Relaxed point defects in ScNiAl2 (Cmcm)

Each is one defect in a periodic cell, named by the atoms that it adds and removes. Nearby atoms may have rearranged, and its site needn't be the most stable one. Unless it was free, the lattice is the bulk crystal's, which may come from another functional.

One Sc vacancy (Al24Ni12Sc11), relaxed in r2SCAN+rVV10:
47
Lattice="0 9.4741 0 5.976 -4.7371 -6.6409 -5.976 4.7371 -6.6409" pbc="T T T"
Al 0 1.455 -12.927
Ni 0 6.754 -11.622
Al 0 1.455 -10.316
Al -1.991 6.145 -10.301
Al 1.991 6.145 -10.301
Al -1.913 3.362 -9.689
Al 1.913 3.362 -9.689
Al 0 8.064 -9.603
Sc 2.003 0.632 -8.304
Ni 0 2.735 -8.267
Ni 3.975 2.762 -8.31
Sc -3.973 5.369 -8.298
Sc 0 5.355 -8.274
Sc 3.973 5.369 -8.298
Ni -2.001 7.499 -8.292
Ni 2.001 7.499 -8.292
Sc -2.003 10.106 -8.304
Ni -3.975 12.236 -8.31
Al -1.994 3.339 -6.998
Al 1.994 3.339 -6.998
Al 0 8.08 -6.973
Al 4.063 -1.375 -6.914
Al -4.063 8.099 -6.914
Al 0 1.38 -6.293
Al 3.985 1.408 -6.301
Al -1.987 6.147 -6.304
Al 1.987 6.147 -6.304
Al -3.985 10.882 -6.301
Ni 3.956 -2.807 -4.981
Sc 1.995 -0.625 -4.981
Ni -1.993 1.998 -4.981
Ni 1.993 1.998 -4.981
Sc -3.993 4.098 -4.981
Sc 0 4.099 -4.981
Sc 3.993 4.098 -4.981
Ni -3.956 6.667 -4.981
Ni 0 6.717 -4.981
Sc -1.995 8.849 -4.981
Al 0 1.38 -3.668
Al -1.987 6.147 -3.657
Al 1.987 6.147 -3.657
Al -1.994 3.339 -2.963
Al 1.994 3.339 -2.963
Al 0 8.08 -2.988
Ni 0 2.735 -1.694
Sc 0 5.355 -1.687
Al 0 8.064 -0.358

One Ni vacancy (Al24Ni11Sc12), relaxed in r2SCAN+rVV10:
47
Lattice="0 9.4741 0 5.976 -4.7371 -6.6409 -5.976 4.7371 -6.6409" pbc="T T T"
Al 0 1.425 -12.914
Sc 0 4.231 -11.622
Al 0 1.425 -10.329
Al -2.036 6.111 -10.274
Al 2.036 6.111 -10.274
Al 0 7.989 -9.661
Al -1.984 3.348 -9.628
Al 1.984 3.348 -9.628
Sc 1.947 0.62 -8.337
Ni 0 2.724 -8.302
Ni 3.991 2.748 -8.281
Sc 0 5.347 -8.26
Sc -4.029 5.357 -8.266
Sc 4.029 5.357 -8.266
Ni -1.985 7.485 -8.321
Ni 1.985 7.485 -8.321
Sc -1.947 10.094 -8.337
Ni -3.991 12.222 -8.281
Al 3.992 -1.389 -6.974
Al -1.985 3.334 -6.989
Al 1.985 3.334 -6.989
Al -3.992 8.085 -6.974
Al 0 8.072 -6.985
Al 0 1.391 -6.295
Al 3.94 1.374 -6.328
Al -1.999 6.147 -6.306
Al 1.999 6.147 -6.306
Al -3.94 10.848 -6.328
Ni 3.979 -2.746 -4.981
Sc 1.996 -0.624 -4.981
Ni -2 2.003 -4.981
Ni 2 2.003 -4.981
Sc -3.948 4.128 -4.981
Sc 0 4.11 -4.981
Sc 3.948 4.128 -4.981
Ni -3.979 6.728 -4.981
Ni 0 6.717 -4.981
Sc -1.996 8.85 -4.981
Al 0 1.391 -3.667
Al -1.999 6.147 -3.656
Al 1.999 6.147 -3.656
Al -1.985 3.334 -2.972
Al 1.985 3.334 -2.972
Al 0 8.072 -2.976
Ni 0 2.724 -1.66
Sc 0 5.347 -1.702
Al 0 7.989 -0.3

One Al vacancy (Al23Ni12Sc12), relaxed in r2SCAN+rVV10:
47
Lattice="0 9.4741 0 5.976 -4.7371 -6.6409 -5.976 4.7371 -6.6409" pbc="T T T"
Sc 0 4.031 -11.687
Ni 0 6.693 -11.625
Al 0 1.402 -10.347
Al -1.998 6.119 -10.299
Al 1.998 6.119 -10.299
Al -1.973 3.338 -9.614
Al 1.973 3.338 -9.614
Al 0 8.055 -9.629
Sc 1.972 0.624 -8.309
Ni 0 2.732 -8.281
Ni 3.979 2.76 -8.308
Sc -4.04 5.382 -8.267
Sc 0 5.35 -8.303
Sc 4.04 5.382 -8.267
Ni -1.976 7.474 -8.312
Ni 1.976 7.474 -8.312
Sc -1.972 10.098 -8.309
Ni -3.979 12.234 -8.308
Al 3.938 -1.385 -6.98
Al -2.001 3.335 -6.975
Al 2.001 3.335 -6.975
Al -3.938 8.089 -6.98
Al 0 8.059 -6.982
Al 0 1.387 -6.285
Al 3.964 1.386 -6.305
Al -1.998 6.121 -6.308
Al 1.998 6.121 -6.308
Al -3.964 10.86 -6.305
Ni 3.97 -2.732 -4.972
Sc 1.981 -0.638 -4.964
Ni -1.989 1.986 -4.972
Ni 1.989 1.986 -4.972
Sc -3.997 4.117 -4.973
Sc 0 4.113 -5.016
Sc 3.997 4.117 -4.973
Ni -3.97 6.742 -4.972
Ni 0 6.72 -4.977
Sc -1.981 8.836 -4.964
Al -1.988 6.12 -3.651
Al 1.988 6.12 -3.651
Al 0 1.413 -3.639
Al -1.995 3.313 -2.973
Al 1.995 3.313 -2.973
Al 0 8.066 -2.967
Ni 0 2.724 -1.553
Sc 0 5.296 -1.648
Al 0 7.96 -0.347
